Relaxed structures: R-3m CdCl2(0001) on F-43m GaN(111)A

3 cells of CdCl2(0001) on 4 of GaN(111)A, with [1-100] along [10-1]; the film is strained by −4.4% and −4.4% in the plane and +4.7% along its normal. The learned potential PET-MAD placed the film on the substrate, for up to three pairs of terminations. DFT then relaxed up to 6 Å on each side of the interface, with the rest of the substrate held and the rest of the film rigid, and the same atoms of each slab alone.

The interface (12 Cd, 24 Cl, 36 Ga and 36 N atoms), relaxed in r2SCAN+rVV10:
108
Lattice="6.359 0 0 -3.1795 5.5071 0 0 0 60.48" pbc="T T F"
N 1.621 2.769 7.766
N 4.746 2.767 7.769
N 3.185 5.475 7.768
Ga 3.185 3.671 8.312
Ga 1.376 1.044 8.381
Ga 4.993 1.042 8.383
Ga 0.004 3.416 8.382
N 1.61 0.908 10.313
N 4.754 0.907 10.313
N 0.002 3.691 10.312
N 3.182 3.671 10.332
Ga 0.002 1.836 10.981
Ga 3.182 1.857 10.952
Ga -1.606 4.579 10.951
Ga 1.61 4.579 10.951
N 0 1.836 12.903
N 3.179 1.836 12.903
N -1.59 4.589 12.903
N 1.59 4.589 12.903
Ga 0 0 13.552
Ga 3.179 0 13.552
Ga -1.59 2.754 13.552
Ga 1.59 2.754 13.552
N 0 0 15.499
N 3.179 0 15.499
N -1.59 2.754 15.499
N 1.59 2.754 15.499
Ga 1.59 0.918 16.148
Ga 4.769 0.918 16.148
Ga 0 3.671 16.148
Ga 3.179 3.671 16.148
N 1.59 0.918 18.095
N 4.769 0.918 18.095
N 0 3.671 18.095
N 3.179 3.671 18.095
Ga 0 1.836 18.744
Ga 3.179 1.836 18.744
Ga -1.59 4.589 18.744
Ga 1.59 4.589 18.744
N 0 1.836 20.691
N 3.179 1.836 20.691
N -1.59 4.589 20.691
N 1.59 4.589 20.691
Ga 0 0 21.34
Ga 3.179 0 21.34
Ga -1.59 2.754 21.34
Ga 1.59 2.754 21.34
N 0 0 23.287
N 3.179 0 23.287
N -1.59 2.754 23.287
N 1.59 2.754 23.287
Ga 1.59 0.918 23.936
Ga 4.769 0.918 23.936
Ga 0 3.671 23.936
Ga 3.179 3.671 23.936
N 1.612 0.932 25.886
N 4.745 0.933 25.886
N 3.177 3.645 25.885
N -0.001 3.672 25.863
Ga 0 1.84 26.476
Ga -1.589 4.588 26.476
Ga 1.585 4.59 26.476
Ga 3.178 1.837 26.671
N 0 1.816 28.398
N -1.612 4.6 28.397
N 1.605 4.604 28.397
N 3.177 1.838 28.737
Ga 6.357 0.002 28.787
Ga -1.462 2.827 29.245
Ga 1.46 2.834 29.245
Ga -0.006 5.361 29.244
N -0.004 3.675 30.365
Cl 1.693 0.696 31.474
Cl 4.907 1.132 31.473
Cl 2.924 3.7 31.471
Cd -0.007 3.681 32.451
Cd 6.352 0.011 33.338
Cd 3.173 1.847 33.277
Cl 0.951 2.051 34.517
Cl -1.901 3.669 34.519
Cl 0.928 5.33 34.519
Cl -0.009 0.035 37.529
Cl 3.17 1.871 37.529
Cl -0.009 3.707 37.529
Cd 4.23 0.036 39.057
Cd 1.05 1.872 39.057
Cd -2.129 3.708 39.057
Cl 2.111 0.038 40.585
Cl -1.068 1.874 40.585
Cl 2.112 3.709 40.585
Cl 4.23 0.035 43.594
Cl 1.051 1.871 43.594
Cl -2.129 3.707 43.594
Cd 2.11 0.036 45.123
Cd -1.069 1.872 45.123
Cd 2.11 3.708 45.123
Cl -0.008 0.038 46.65
Cl 3.171 1.874 46.65
Cl -0.008 3.709 46.65
Cl 2.105 0.031 49.694
Cl -1.075 1.866 49.694
Cl 2.105 3.702 49.694
Cd -0.012 0.034 51.216
Cd 3.167 1.87 51.216
Cd -0.013 3.706 51.216
Cl 4.227 0.034 52.746
Cl 1.048 1.87 52.746
Cl -2.132 3.706 52.746

The strained slab of R-3m CdCl2(0001) alone (12 Cd and 24 Cl atoms), relaxed in r2SCAN+rVV10:
36
Lattice="6.359 0 0 -3.1795 5.5071 0 0 0 34.56" pbc="T T F"
Cl 2.11 0.051 6.632
Cl -1.07 1.887 6.632
Cl 2.109 3.722 6.631
Cd -0.008 0.053 8.161
Cd 3.171 1.888 8.163
Cd -0.009 3.725 8.162
Cl 4.233 0.054 9.685
Cl 1.051 1.891 9.685
Cl -2.127 3.725 9.685
Cl -0.009 0.054 12.711
Cl 3.17 1.89 12.711
Cl -0.009 3.725 12.711
Cd 4.23 0.055 14.24
Cd 1.05 1.891 14.24
Cd -2.129 3.727 14.24
Cl 2.111 0.057 15.767
Cl -1.068 1.893 15.767
Cl 2.111 3.728 15.767
Cl 4.23 0.054 18.776
Cl 1.051 1.89 18.776
Cl -2.129 3.725 18.776
Cd 2.11 0.055 20.305
Cd -1.069 1.891 20.305
Cd 2.11 3.727 20.305
Cl -0.008 0.057 21.832
Cl 3.171 1.893 21.832
Cl -0.008 3.728 21.832
Cl 2.105 0.05 24.876
Cl -1.075 1.885 24.876
Cl 2.105 3.721 24.876
Cd -0.013 0.053 26.398
Cd 3.167 1.889 26.398
Cd -0.013 3.725 26.398
Cl 4.227 0.053 27.928
Cl 1.048 1.889 27.928
Cl -2.132 3.724 27.928

The interface (12 Cd, 24 Cl, 36 Ga and 36 N atoms), relaxed in r2SCAN+rVV10:
108
Lattice="6.359 0 0 -3.1795 5.5071 0 0 0 60.48" pbc="T T F"
Ga -1.561 2.764 6.65
N -1.587 2.752 8.578
N 0.002 0 8.7
N 3.179 0 8.7
N 1.591 2.751 8.701
Ga 1.591 0.917 9.107
Ga 4.771 0.885 9.166
Ga 0.03 3.687 9.169
Ga 3.155 3.686 9.165
N 1.592 0.918 11.172
N 4.771 0.925 11.173
N -0.004 3.667 11.174
N 3.188 3.667 11.173
Ga 0.008 1.832 11.773
Ga 3.177 1.832 11.772
Ga -1.588 4.595 11.772
Ga 1.592 4.589 11.772
N 0 1.836 13.741
N 3.179 1.836 13.741
N -1.59 4.589 13.741
N 1.59 4.589 13.741
Ga 0 0 14.39
Ga 3.179 0 14.39
Ga -1.59 2.754 14.39
Ga 1.59 2.754 14.39
N 0 0 16.337
N 3.179 0 16.337
N -1.59 2.754 16.337
N 1.59 2.754 16.337
Ga 1.59 0.918 16.986
Ga 4.769 0.918 16.986
Ga 0 3.671 16.986
Ga 3.179 3.671 16.986
N 1.59 0.918 18.933
N 4.769 0.918 18.933
N 0 3.671 18.933
N 3.179 3.671 18.933
Ga 0 1.836 19.582
Ga 3.179 1.836 19.582
Ga -1.59 4.589 19.582
Ga 1.59 4.589 19.582
N 0 1.836 21.529
N 3.179 1.836 21.529
N -1.59 4.589 21.529
N 1.59 4.589 21.529
Ga 0 0 22.178
Ga 3.179 0 22.178
Ga -1.59 2.754 22.178
Ga 1.59 2.754 22.178
N 0 0 24.125
N 3.179 0 24.125
N -1.59 2.754 24.125
N 1.59 2.754 24.125
Ga 1.59 0.918 24.774
Ga 4.769 0.918 24.774
Ga 0 3.671 24.774
Ga 3.179 3.671 24.774
N 1.588 0.916 26.725
N 4.772 0.915 26.725
N 0 3.674 26.705
N 3.18 3.672 26.727
Ga 3.18 1.833 27.298
Ga 0 1.821 27.391
Ga -1.605 4.598 27.402
Ga 1.606 4.597 27.401
N 0 1.813 29.335
N 1.613 4.599 29.35
N 3.182 1.83 29.355
N -1.614 4.604 29.351
Ga -1.541 2.784 29.631
Ga 1.543 2.779 29.631
Ga 0.001 5.445 29.652
Cl 0.018 1.663 32.622
Cl 3.201 3.479 32.596
Cl 0.033 5.335 32.604
Cd 1.089 3.477 34.149
Cd -2.108 5.327 34.111
Cd 4.267 1.669 34.16
Cl 2.144 1.639 35.661
Cl -1.038 3.515 35.657
Cl 2.142 5.319 35.653
Cl 4.261 1.66 38.662
Cl 1.082 3.495 38.662
Cl -2.098 5.331 38.662
Cd 2.141 1.661 40.19
Cd -1.039 3.496 40.19
Cd 2.141 5.332 40.19
Cl 0.023 1.662 41.718
Cl 3.202 3.498 41.718
Cl 0.023 5.334 41.718
Cl 2.141 1.66 44.727
Cl -1.038 3.495 44.727
Cl 2.141 5.331 44.727
Cd 0.021 1.661 46.255
Cd 3.201 3.496 46.255
Cd 0.021 5.332 46.255
Cl 4.262 1.662 47.783
Cl 1.082 3.498 47.783
Cl -2.097 5.334 47.783
Cl 0.016 1.655 50.827
Cl 3.196 3.491 50.827
Cl 0.016 5.326 50.827
Cd 4.258 1.659 52.349
Cd 1.078 3.494 52.349
Cd -2.101 5.33 52.349
Cl 2.138 1.658 53.879
Cl -1.041 3.494 53.879
Cl 2.138 5.33 53.879
